Relaxed structures from a DFT study of Rh on Si's site in SiGe (F-43m); an ordered alloy

They can include metastable forms, forms that only their symmetry keeps from distorting, and reference structures, such as a clean host or a free molecule. Many lattices were held, and may come from another functional. Learned potentials proposed many of the starting structures, and made any amorphous part.

A supercell with the defect (108 Ge, 1 Rh and 107 Si atoms, charge -1), relaxed in r2SCAN:
216
Lattice="-0.0001 0 -16.6403 16.6402 0 0.0001 0 -16.6402 0" pbc="T T T"
Ge 2.774 -8.322 -16.637
Ge 0.001 -5.551 -16.625
Ge 5.547 -5.551 -16.638
Ge 13.878 -2.776 -16.637
Ge 2.678 -2.898 -16.508
Si 1.396 -15.299 -15.3
Si 6.895 -15.276 -15.275
Si 12.494 -15.259 -15.263
Si 4.158 -12.483 -15.258
Si 9.702 -12.49 -15.259
Si 15.255 -12.49 -15.261
Si 1.384 -9.709 -15.254
Si 6.935 -9.711 -15.255
Si 12.477 -9.714 -15.256
Si 9.707 -6.935 -15.254
Si 15.247 -6.938 -15.254
Si 6.93 -4.163 -15.25
Si 12.482 -4.158 -15.255
Si 4.124 -1.44 -15.252
Si 9.703 -1.386 -15.257
Si 15.313 -1.393 -15.302
Si 4.163 -6.941 -15.246
Si 1.386 -4.274 -15.138
Ge 0.008 -13.896 -13.896
Ge 5.544 -13.871 -13.869
Ge 11.099 -13.874 -13.874
Ge 2.773 -11.097 -13.869
Ge 8.322 -11.098 -13.869
Ge 13.869 -11.1 -13.87
Ge 5.55 -8.326 -13.867
Ge 11.094 -8.324 -13.867
Ge 16.638 -8.324 -13.864
Ge 8.322 -5.549 -13.865
Ge 13.864 -5.549 -13.864
Ge 0 -2.789 -13.861
Ge 5.548 -2.775 -13.862
Ge 11.092 -2.774 -13.871
Ge 2.777 -0.01 -13.872
Ge 8.306 -0.002 -13.876
Ge 13.899 -0.015 -13.897
Ge 2.784 -5.622 -13.791
Si 4.157 -15.26 -12.484
Si 9.702 -15.257 -12.492
Si 15.257 -15.261 -12.491
Si 1.386 -12.495 -12.495
Si 6.933 -12.484 -12.485
Si 12.479 -12.484 -12.486
Si 4.159 -9.71 -12.48
Si 9.706 -9.709 -12.481
Si 15.252 -9.711 -12.483
Si 6.933 -6.935 -12.479
Si 12.479 -6.936 -12.478
Si 4.163 -4.168 -12.473
Si 9.707 -4.16 -12.479
Si 15.247 -4.161 -12.474
Si 1.385 -1.391 -12.482
Si 6.936 -1.393 -12.477
Si 12.491 -1.388 -12.495
Si 1.382 -6.977 -12.437
Ge 2.774 -13.87 -11.097
Ge 8.323 -13.869 -11.098
Ge 13.868 -13.871 -11.101
Ge 0.001 -11.099 -11.099
Ge 5.548 -11.097 -11.097
Ge 11.096 -11.097 -11.096
Ge 2.775 -8.34 -11.074
Ge 8.321 -8.323 -11.091
Ge 13.869 -8.322 -11.092
Ge 16.638 -5.55 -11.089
Ge 5.55 -5.547 -11.087
Ge 11.094 -5.547 -11.089
Ge 2.774 -2.777 -11.092
Ge 8.323 -2.772 -11.089
Ge 13.862 -2.775 -11.09
Ge 0 -0.004 -11.095
Ge 5.549 -0.003 -11.096
Ge 11.094 -0.003 -11.104
Si 1.384 -15.252 -9.71
Si 6.935 -15.254 -9.712
Si 12.475 -15.254 -9.716
Si 4.158 -12.479 -9.71
Si 9.706 -12.48 -9.71
Si 15.251 -12.481 -9.714
Si 1.387 -9.707 -9.707
Si 6.931 -9.707 -9.707
Si 12.479 -9.706 -9.708
Si 4.159 -6.934 -9.704
Si 9.706 -6.933 -9.704
Si 15.252 -6.931 -9.702
Si 1.384 -4.16 -9.705
Si 6.936 -4.158 -9.703
Si 12.477 -4.158 -9.699
Si 4.16 -1.387 -9.708
Si 9.711 -1.389 -9.706
Si 15.25 -1.386 -9.707
Ge 2.772 -16.638 -8.323
Ge 8.322 -16.638 -8.321
Ge 5.55 -13.868 -8.326
Ge 11.093 -13.867 -8.324
Ge 16.637 -13.864 -8.326
Ge 2.774 -11.076 -8.338
Ge 8.32 -11.092 -8.321
Ge 13.869 -11.091 -8.322
Ge 0.001 -8.315 -8.315
Ge 5.548 -8.317 -8.317
Ge 11.096 -8.318 -8.317
Ge 2.773 -5.545 -8.316
Ge 8.322 -5.544 -8.315
Ge 13.869 -5.544 -8.314
Ge -0.001 -2.77 -8.318
Ge 5.548 -2.772 -8.317
Ge 11.094 -2.77 -8.31
Ge 13.859 0.001 -8.325
Si 1.378 -12.438 -6.976
Si 9.707 -15.253 -6.933
Si 4.16 -15.246 -6.943
Si 15.242 -15.249 -6.947
Si 6.932 -12.478 -6.935
Si 12.478 -12.478 -6.936
Si 4.159 -9.704 -6.934
Si 9.706 -9.704 -6.934
Si 15.251 -9.7 -6.933
Si 1.386 -6.919 -6.92
Si 6.933 -6.929 -6.929
Si 12.479 -6.928 -6.929
Si 4.158 -4.156 -6.931
Si 9.702 -4.155 -6.923
Si 15.256 -4.153 -6.924
Si 1.384 -1.381 -6.933
Si 6.929 -1.383 -6.93
Si 12.486 -1.386 -6.924
Ge 16.632 -16.622 -5.563
Ge 2.786 -13.79 -5.624
Ge 8.316 -13.866 -5.547
Ge 13.863 -13.865 -5.548
Ge 5.55 -11.088 -5.546
Ge 11.093 -11.089 -5.547
Ge 16.637 -11.088 -5.55
Ge 2.774 -8.317 -5.543
Ge 8.323 -8.316 -5.544
Ge 13.868 -8.313 -5.543
Ge 0.008 -5.519 -5.518
Ge 5.544 -5.544 -5.542
Ge 11.099 -5.54 -5.54
Ge 2.775 -2.769 -5.546
Ge 8.305 -2.774 -5.534
Ge 13.889 -2.758 -5.529
Ge 5.535 0.001 -5.54
Ge 11.092 0 -5.543
Si 1.363 -15.128 -4.286
Si 6.927 -15.253 -4.161
Si 12.48 -15.255 -4.158
Si 4.16 -12.471 -4.167
Si 9.706 -12.48 -4.161
Si 15.242 -12.468 -4.164
Si 1.384 -9.704 -4.161
Si 6.935 -9.701 -4.159
Si 12.476 -9.698 -4.159
Si 4.156 -6.929 -4.153
Si 9.702 -6.921 -4.156
Si 15.257 -6.922 -4.153
Si 12.495 -4.151 -4.154
Si 9.703 -1.387 -4.157
Si 1.397 -4.115 -4.117
Si 6.894 -4.139 -4.138
Si 15.296 -1.379 -4.133
Si 4.097 -1.345 -4.142
Ge 2.603 -16.526 -2.89
Ge 13.877 -16.637 -2.777
Ge 5.533 -13.875 -2.775
Ge 11.092 -13.87 -2.773
Ge 16.632 -13.852 -2.791
Ge 2.772 -11.09 -2.775
Ge 8.321 -11.094 -2.776
Ge 13.859 -11.089 -2.774
Ge 0 -8.318 -2.769
Ge 5.548 -8.317 -2.77
Ge 11.094 -8.309 -2.771
Ge 2.777 -5.541 -2.762
Ge 8.306 -5.537 -2.772
Ge 13.902 -5.515 -2.757
Ge 11.096 -2.771 -2.77
Ge 8.312 -0.004 -2.77
Ge 5.48 -2.756 -2.749
Ge 0.116 -2.634 -2.673
Si 4.097 -15.275 -1.429
Si 9.703 -15.257 -1.387
Si 15.297 -15.283 -1.394
Si 1.384 -12.481 -1.392
Si 6.927 -12.484 -1.391
Si 12.487 -12.49 -1.387
Si 4.16 -9.706 -1.387
Si 9.711 -9.708 -1.384
Si 15.25 -9.707 -1.388
Si 1.385 -6.932 -1.382
Si 6.935 -6.936 -1.38
Si 12.492 -6.917 -1.386
Si 9.703 -4.156 -1.387
Si 15.316 -4.109 -1.381
Rh 1.654 -1.398 -1.377
Si 6.908 -1.387 -1.387
Si 12.49 -1.386 -1.388
Si 4.121 -4.157 -1.331
Ge 0.115 -0.106 -0.137
Ge 2.775 -13.869 -0.005
Ge 8.306 -13.879 0
Ge 13.889 -13.886 -0.015
Ge 0 -11.096 -0.003
Ge 5.547 -11.097 -0.002
Ge 11.095 -11.103 -0.003
Ge 8.323 -8.324 -0.001
Ge 13.863 -8.323 0.002
Ge 11.092 -5.543 0.001
Ge 8.311 -2.771 -0.002
Ge 5.481 -0.025 -0.017
Ge 11.097 -0.003 -0.003
